Relaxed crystal structures

GaBr2 (Pnna), relaxed in r2SCAN+rVV10:
{"group": "Pnna", "cell": {"a": 7.51, "b": 9.82, "c": 9.962}, "sites": [["Ga", "4c", 0.25, 0, 0.1808], ["Ga", "4d", 0.6421, 0.25, 0.25], ["Br", "8e", 0.0013, 0.0457, 0.3152], ["Br", "8e", 0.1636, 0.6859, 0.4512]]}

InBr2 (Pnna), relaxed in r2SCAN+rVV10:
{"group": "Pnna", "cell": {"a": 7.907, "b": 10.145, "c": 10.334}, "sites": [["In", "4c", 0.25, 0, 0.1809], ["In", "4d", 0.6744, 0.25, 0.25], ["Br", "8e", -0.0032, 0.0498, 0.3218], ["Br", "8e", 0.1528, 0.6919, 0.4556]]}

InGaBr4 (Pnna), relaxed in r2SCAN+rVV10:
{"group": "Pnna", "cell": {"a": 7.741, "b": 10.015, "c": 10.112}, "sites": [["Ga", "4c", 0.25, 0, 0.1831], ["In", "4d", 0.6625, 0.25, 0.25], ["Br", "8e", 0.0126, 0.0499, 0.3184], ["Br", "8e", 0.1633, 0.6799, 0.4492]]}

SbO2 (Pnna), relaxed in r2SCAN+rVV10:
{"group": "Pnna", "cell": {"a": 5.489, "b": 11.818, "c": 4.814}, "sites": [["Sb", "4c", 0.25, 0, 0.2152], ["Sb", "4d", 0.6181, 0.25, 0.25], ["O", "8e", 0.3632, 0.1897, 0.4975], ["O", "8e", 0.5806, 0.0953, 0.079]]}

SnBr2 (Pnna), relaxed in r2SCAN+rVV10:
{"group": "Pnna", "cell": {"a": 7.47, "b": 11.711, "c": 9.16}, "sites": [["Sn", "4c", 0.25, 0, 0.0704], ["Sn", "4d", 0.8202, 0.25, 0.25], ["Br", "8e", 0.0209, 0.048, 0.2965], ["Br", "8e", 0.4442, 0.2182, 0.0522]]}

SnGeBr4 (Pnna), relaxed in r2SCAN+rVV10:
{"group": "Pnna", "cell": {"a": 8.301, "b": 13.374, "c": 7.258}, "sites": [["Sn", "4c", 0.25, 0, 0.0987], ["Ge", "4d", 0.9652, 0.25, 0.25], ["Br", "8e", 0.1512, 0.1246, 0.4052], ["Br", "8e", 0.5165, 0.1469, 0.0822]]}

KSbBr4 (Pnna), relaxed in r2SCAN+rVV10:
{"group": "Pnna", "cell": {"a": 8.014, "b": 13.822, "c": 7.425}, "sites": [["Sb", "4c", 0.25, 0, 0.1575], ["K", "4d", 0.8386, 0.25, 0.25], ["Br", "8e", 0.1305, 0.1111, 0.4089], ["Br", "8e", 0.5191, 0.1296, 0.0969]]}

NaSbBr4 (Pnna), relaxed in r2SCAN+rVV10:
{"group": "Pnna", "cell": {"a": 7.355, "b": 13.423, "c": 7.677}, "sites": [["Sb", "4c", 0.25, 0, 0.1617], ["Na", "4d", 0.8494, 0.25, 0.25], ["Br", "8e", 0.1132, 0.1154, 0.4023], ["Br", "8e", 0.5418, 0.1342, 0.101]]}

KAsBr4 (Pnna), relaxed in r2SCAN+rVV10:
{"group": "Pnna", "cell": {"a": 7.853, "b": 13.508, "c": 7.269}, "sites": [["As", "4c", 0.25, 0, 0.1641], ["K", "4d", 0.8304, 0.25, 0.25], ["Br", "8e", 0.128, 0.1058, 0.397], ["Br", "8e", 0.5103, 0.1244, 0.1042]]}

LiSbBr4 (Pnna), relaxed in r2SCAN+rVV10:
{"group": "Pnna", "cell": {"a": 6.845, "b": 13.602, "c": 8.112}, "sites": [["Sb", "4c", 0.25, 0, 0.1551], ["Li", "4d", 0.3281, 0.25, 0.25], ["Br", "8e", 0.0978, 0.1197, 0.3705], ["Br", "8e", 0.5753, 0.1267, 0.1379]]}

RbSbBr4 (Pnna), relaxed in r2SCAN+rVV10:
{"group": "Pnna", "cell": {"a": 8.278, "b": 14.176, "c": 7.402}, "sites": [["Sb", "4c", 0.25, 0, 0.1517], ["Rb", "4d", 0.835, 0.25, 0.25], ["Br", "8e", 0.1322, 0.107, 0.4033], ["Br", "8e", 0.5137, 0.1248, 0.1041]]}

KInBr4 (Pnna), relaxed in r2SCAN+rVV10:
{"group": "Pnna", "cell": {"a": 7.865, "b": 10.199, "c": 10.326}, "sites": [["In", "4c", 0.25, 0, 0.1793], ["K", "4d", 0.677, 0.25, 0.25], ["Br", "8e", -0.0049, 0.046, 0.3209], ["Br", "8e", 0.1522, 0.6924, 0.4548]]}

KSbBr4 (P2/c), relaxed in r2SCAN+rVV10:
{"group": "P2/c", "cell": {"a": 7.062, "b": 7.38, "c": 8.026, "beta": 102}, "sites": [["Sb", "2e", 0, 0.8441, 0.25], ["K", "2f", 0.5, 0.2564, 0.25], ["Br", "4g", 0.2219, 0.4111, 0.9087], ["Br", "4g", 0.2581, 0.0988, 0.5278]]}

KSbBr4 (C2/c), relaxed in r2SCAN+rVV10:
{"group": "C2/c", "cell": {"a": 9.417, "b": 14.941, "c": 7.078, "beta": 124.19}, "sites": [["Sb", "4e", 0, 0.078, 0.25], ["K", "4e", 0, 0.623, 0.25], ["Br", "8f", 0.1507, 0.2031, 0.1672], ["Br", "8f", 0.2549, 0.0519, 0.7189]]}
